Relaxed structures: I4/mmm In(001) on Fd-3m YPt2(100)

5 cells of In(001) on 2 of YPt2(100), with [2-10] along [001]; the film is strained by +3.2% and +3.2% in the plane and −5.5% along its normal. The learned potential PET-MAD placed the film on the substrate, for up to three pairs of terminations. DFT then relaxed up to 6 Å on each side of the interface, with the rest of the substrate held and the rest of the film rigid, and the same atoms of each slab alone.

The interface (In25Pt28Y14), relaxed in r2SCAN+rVV10:
67
Lattice="5.3971 5.3971 0 -5.3971 5.3971 0 0 0 35.84" pbc="T T F"
Pt -0.001 3.513 6.521
Pt -0.001 8.911 6.521
Y -2.697 8.039 7.031
Y 2.7 8.039 7.031
Pt -4.101 5.46 7.916
Pt -1.303 5.458 7.914
Pt 1.297 5.46 7.916
Pt 4.094 5.458 7.914
Y 0.003 2.597 9.014
Y 0.003 7.994 9.014
Pt -2.701 4.079 9.813
Pt 2.697 4.079 9.813
Pt -2.699 6.759 9.808
Pt 2.698 6.759 9.808
Y 0 5.351 10.807
Y 0 10.748 10.807
Pt -1.349 2.699 11.72
Pt 1.349 2.698 11.72
Pt -1.349 8.096 11.72
Pt 1.349 8.096 11.72
Y -2.699 5.397 12.674
Y 2.698 5.397 12.674
Pt 0 1.349 13.628
Pt 0 4.048 13.628
Pt 0 6.746 13.628
Pt 0 9.445 13.628
Y 2.687 2.711 14.615
Y 2.667 8.109 14.624
Pt -1.404 5.402 15.498
Pt 3.991 5.39 15.486
Pt -4.103 5.425 15.553
Pt 1.295 5.39 15.582
Y -0.009 2.708 16.397
Y -0.026 8.092 16.436
Pt -2.765 4.067 17.423
Pt -2.727 6.777 17.43
Pt 2.693 6.776 17.408
Pt 2.701 4.067 17.475
Y -0.011 0.02 18.287
Y -0.013 5.386 18.319
Pt -1.075 2.75 19.186
Pt -1.099 8.027 19.296
In 1.523 8.088 19.543
In 1.529 2.736 19.6
In -2.652 5.424 20.058
In 2.851 5.524 20.097
In -0.287 9.646 21.545
In -0.501 3.68 21.742
In -0.859 6.753 22.114
In 2.334 7.834 22.601
In -4.141 6.464 22.779
In 2.151 4.54 22.917
In -0.045 3.311 25.056
In -3.284 4.391 25.056
In 4.272 5.47 25.056
In 1.034 6.549 25.056
In -2.204 7.629 25.056
In 1.033 1.146 27.29
In -2.205 2.225 27.29
In 2.113 4.384 27.29
In -1.126 5.464 27.29
In -0.046 8.702 27.29
In -0.046 3.308 29.542
In -3.285 4.387 29.542
In 4.271 5.467 29.542
In 1.033 6.546 29.542
In -2.205 7.625 29.542

The strained slab of I4/mmm In(001) alone (In25), relaxed in r2SCAN+rVV10:
25
Lattice="5.3971 5.3971 0 -5.3971 5.3971 0 0 0 22.4" pbc="T T F"
In -0.437 3.407 6.515
In -3.669 4.498 6.522
In 3.887 5.581 6.518
In 0.638 6.668 6.514
In -2.588 7.733 6.513
In 0.663 1.258 8.899
In 1.732 4.496 8.877
In -1.495 5.572 8.894
In 2.814 7.73 8.898
In -0.426 8.816 8.899
In -0.387 3.402 11.202
In -3.625 4.482 11.202
In 3.931 5.561 11.202
In 0.693 6.641 11.202
In -2.545 7.72 11.202
In 0.692 1.237 13.435
In 1.772 4.476 13.435
In -1.467 5.555 13.435
In 2.851 7.714 13.435
In -0.387 8.793 13.435
In -0.387 3.399 15.688
In -3.626 4.479 15.688
In 3.93 5.558 15.688
In 0.692 6.638 15.688
In -2.546 7.717 15.688

The interface (In25Pt28Y14), relaxed in r2SCAN+rVV10:
67
Lattice="5.3971 5.3971 0 -5.3971 5.3971 0 0 0 38.4" pbc="T T F"
Y -3.076 5.404 7.654
Y 2.321 5.404 7.654
Pt 0.07 1.44 8.508
Pt 0.057 3.978 8.502
Pt 0.07 6.837 8.508
Pt 0.057 9.375 8.502
Y 2.628 2.708 9.555
Y 2.628 8.105 9.555
Pt -1.589 5.407 10.133
Pt 3.808 5.407 10.133
Pt -4.287 5.396 10.547
Pt 1.11 5.396 10.547
Y -0.059 2.698 11.394
Y -0.059 8.095 11.394
Pt -2.673 4.074 12.279
Pt 2.724 4.074 12.279
Pt -2.68 6.758 12.256
Pt 2.717 6.758 12.256
Y 0 0 13.226
Y 0 5.397 13.226
Pt -1.349 2.699 14.18
Pt 1.349 2.698 14.18
Pt -1.349 8.096 14.18
Pt 1.349 8.096 14.18
Y -2.679 5.391 15.181
Y 2.699 5.395 15.179
Pt 0 1.218 15.941
Pt 0.037 6.633 15.992
Pt -0.022 9.307 16.091
Pt -0.003 3.929 16.228
Y -2.6 2.725 17.197
Y 2.615 2.746 17.186
Pt -4.027 5.335 17.804
Pt 4.057 5.355 17.851
Pt -1.364 5.526 17.985
Pt 1.39 5.471 18.02
Y 0.035 7.862 19.283
Y -0.015 3.396 19.5
Pt -2.979 6.897 19.778
Pt 2.973 6.883 19.824
Pt -2.882 4.152 19.908
Pt 2.954 4.114 20
In 0.031 0.223 20.386
In -1.442 5.749 21.715
In 1.513 5.59 21.769
In -2.384 2.836 22.223
In 1.614 2.337 22.283
In -1.029 9.086 22.418
In -0.068 3.93 24.195
In -3.424 5.273 24.231
In 3.957 6.082 24.247
In 0.605 7.361 24.268
In 0.799 1.899 26.52
In -2.44 2.979 26.52
In 1.878 5.138 26.52
In -1.36 6.217 26.52
In -0.281 9.455 26.52
In 2.957 2.972 28.754
In -0.281 4.052 28.754
In -3.52 5.131 28.754
In 4.036 6.211 28.754
In 0.798 7.29 28.754
In 0.798 1.896 31.007
In -2.441 2.975 31.007
In 1.877 5.134 31.007
In -1.361 6.214 31.007
In -0.282 9.452 31.007

The interface (In25Pt28Y14), relaxed in r2SCAN+rVV10:
67
Lattice="5.3971 5.3971 0 -5.3971 5.3971 0 0 0 35.84" pbc="T T F"
Pt 0.001 1.44 6.597
Pt 0.001 3.992 6.577
Pt 0.001 6.837 6.597
Pt 0.001 9.389 6.577
Y -2.699 2.71 7.141
Y 2.698 2.71 7.141
Pt -4.057 5.398 8.397
Pt -1.336 5.395 8.399
Pt 1.34 5.398 8.397
Pt 4.061 5.395 8.399
Y 0.003 2.704 9.226
Y 0.003 8.101 9.226
Pt -2.7 4.05 10.249
Pt 2.697 4.05 10.249
Pt -2.697 6.759 10.237
Pt 2.7 6.759 10.237
Y 0.001 0.001 11.188
Y 0.001 5.398 11.188
Pt -1.349 2.699 12.124
Pt 1.349 2.698 12.124
Pt -1.349 8.096 12.124
Pt 1.349 8.096 12.124
Y -2.699 5.397 13.078
Y 2.698 5.397 13.078
Pt -0.009 1.363 14.027
Pt -0.005 4.06 14.008
Pt 0.026 6.754 14.027
Pt 0.034 9.464 14.013
Y -2.68 2.712 14.99
Y -2.676 8.1 15.031
Pt -1.38 5.416 15.906
Pt 4.02 5.372 15.909
Pt -4.068 5.444 15.962
Pt 1.332 5.361 15.951
Y 0.021 2.704 16.748
Y 0.047 8.122 16.739
Pt 2.685 6.806 17.799
Pt -2.722 4.068 17.87
Pt 2.73 4.084 17.922
Pt -2.646 6.785 17.883
Y 0.036 0.037 18.62
Y -0.036 5.401 18.577
In -1 8.151 19.82
In -1.585 2.701 19.912
In 1.309 2.71 19.898
In 2.535 5.468 20.363
In -2.703 5.476 20.513
In 0.305 6.471 22.09
In 0.629 9.529 22.122
In -1.051 3.894 22.65
In 2.503 2.66 22.778
In 3.753 6.088 22.888
In 0.399 1.702 24.933
In 1.479 4.941 24.933
In -1.76 6.02 24.933
In 2.558 8.179 24.933
In -0.68 9.258 24.933
In 2.557 2.776 27.167
In -0.681 3.855 27.167
In -3.919 4.934 27.167
In 3.637 6.014 27.167
In 0.398 7.093 27.167
In 0.398 1.699 29.42
In 1.477 4.937 29.42
In -1.761 6.017 29.42
In 2.557 8.176 29.42
In -0.681 9.255 29.42
